Relaxed structures: F-43m BAs(110) on F-43m CdTe(110)

2 cells of BAs(110) on 1 of CdTe(110), with [001] along [1-10]; the film is strained by −3.5% and −3.5% in the plane and +1.2% along its normal. The learned potential PET-MAD placed the film on the substrate, for up to three pairs of terminations. DFT then relaxed up to 6 Å on each side of the interface, with the rest of the substrate held and the rest of the film rigid, and the same atoms of each slab alone.

The interface (28 As, 28 B, 10 Cd and 10 Te atoms), relaxed in r2SCAN+rVV10:
76
Lattice="4.6152 0 0 0 6.5269 0 0 0 60.48" pbc="T T F"
Te 4.613 5.041 7.391
Cd 2.304 3.733 8.197
Cd 4.614 6.459 9.811
Te 2.305 1.579 9.939
Cd 2.308 3.264 12.202
Te 0 4.895 12.202
Cd 0 0 14.509
Te 2.308 1.632 14.509
Cd 2.308 3.264 16.817
Te 0 4.895 16.817
Cd 0 0 19.125
Te 2.308 1.632 19.125
Cd 2.308 3.264 21.432
Te 0 4.895 21.432
Cd 0 0 23.74
Te 2.308 1.632 23.74
Te 4.579 4.796 25.939
Cd 2.26 3.234 26.091
Cd 0.016 6.469 28.097
Te 2.394 1.558 28.333
As 0.488 3.311 30.449
As 0.594 0 30.638
B 1.723 1.695 30.63
B 1.564 4.858 31.02
As 2.946 1.689 32.289
B 4.093 0.042 32.379
B 4.156 3.304 32.351
As 2.969 4.91 32.404
B 1.835 1.672 34.048
As 0.644 0.046 34.064
As 0.648 3.291 34.064
B 1.809 4.931 34.101
B 4.138 0.038 35.778
As 2.959 1.671 35.778
B 4.138 3.302 35.778
As 2.959 4.934 35.778
As 0.652 0.039 37.489
B 1.831 1.67 37.49
As 0.652 3.302 37.489
B 1.831 4.934 37.49
B 4.138 0.038 39.201
As 2.959 1.671 39.2
B 4.138 3.302 39.201
As 2.959 4.934 39.2
As 0.652 0.039 40.911
B 1.831 1.67 40.912
As 0.652 3.302 40.911
B 1.831 4.934 40.912
B 4.138 0.038 42.623
As 2.959 1.671 42.623
B 4.138 3.302 42.623
As 2.959 4.934 42.623
As 0.652 0.039 44.334
B 1.831 1.67 44.335
As 0.652 3.302 44.334
B 1.831 4.934 44.335
B 4.138 0.038 46.046
As 2.959 1.671 46.045
B 4.138 3.302 46.046
As 2.959 4.934 46.045
As 0.652 0.039 47.757
B 1.831 1.67 47.757
As 0.652 3.302 47.757
B 1.831 4.934 47.757
B 4.137 0.038 49.446
B 4.137 3.302 49.446
As 2.955 1.672 49.474
As 2.955 4.935 49.474
As 0.65 0.038 51.172
B 1.824 1.669 51.206
As 0.65 3.301 51.172
B 1.824 4.932 51.206
B 3.833 0.036 52.541
B 3.833 3.299 52.541
As 2.831 1.667 53.111
As 2.831 4.931 53.111

The strained slab of F-43m BAs(110) alone (28 As and 28 B atoms), relaxed in r2SCAN+rVV10:
56
Lattice="4.6152 0 0 0 6.5269 0 0 0 35.84" pbc="T T F"
As 0.487 0.028 6.561
As 0.487 3.291 6.561
B 1.492 1.659 7.137
B 1.492 4.923 7.137
B 4.113 0.028 8.483
As 2.936 1.66 8.51
B 4.113 3.292 8.483
As 2.936 4.923 8.51
As 0.626 0.028 10.206
B 1.805 1.66 10.238
As 0.626 3.291 10.206
B 1.805 4.923 10.238
B 4.12 0.028 11.93
As 2.941 1.66 11.93
B 4.12 3.291 11.93
As 2.941 4.923 11.93
As 0.633 0.028 13.641
B 1.812 1.659 13.642
As 0.633 3.292 13.641
B 1.812 4.923 13.642
B 4.12 0.028 15.353
As 2.941 1.66 15.352
B 4.12 3.291 15.353
As 2.941 4.923 15.352
As 0.633 0.028 17.064
B 1.812 1.659 17.064
As 0.633 3.292 17.064
B 1.812 4.923 17.064
B 4.12 0.028 18.776
As 2.941 1.66 18.775
B 4.12 3.291 18.776
As 2.941 4.923 18.775
As 0.633 0.028 20.486
B 1.812 1.659 20.487
As 0.633 3.292 20.486
B 1.812 4.923 20.487
B 4.12 0.028 22.198
As 2.941 1.66 22.198
B 4.12 3.291 22.198
As 2.941 4.923 22.198
As 0.633 0.028 23.909
B 1.812 1.659 23.91
As 0.633 3.292 23.909
B 1.812 4.923 23.91
B 4.118 0.028 25.599
As 2.936 1.661 25.626
B 4.118 3.291 25.599
As 2.936 4.924 25.626
As 0.631 0.027 27.324
As 0.631 3.291 27.324
B 1.806 1.658 27.359
B 1.806 4.921 27.359
B 3.814 0.025 28.693
B 3.814 3.289 28.693
As 2.812 1.657 29.264
As 2.812 4.92 29.264
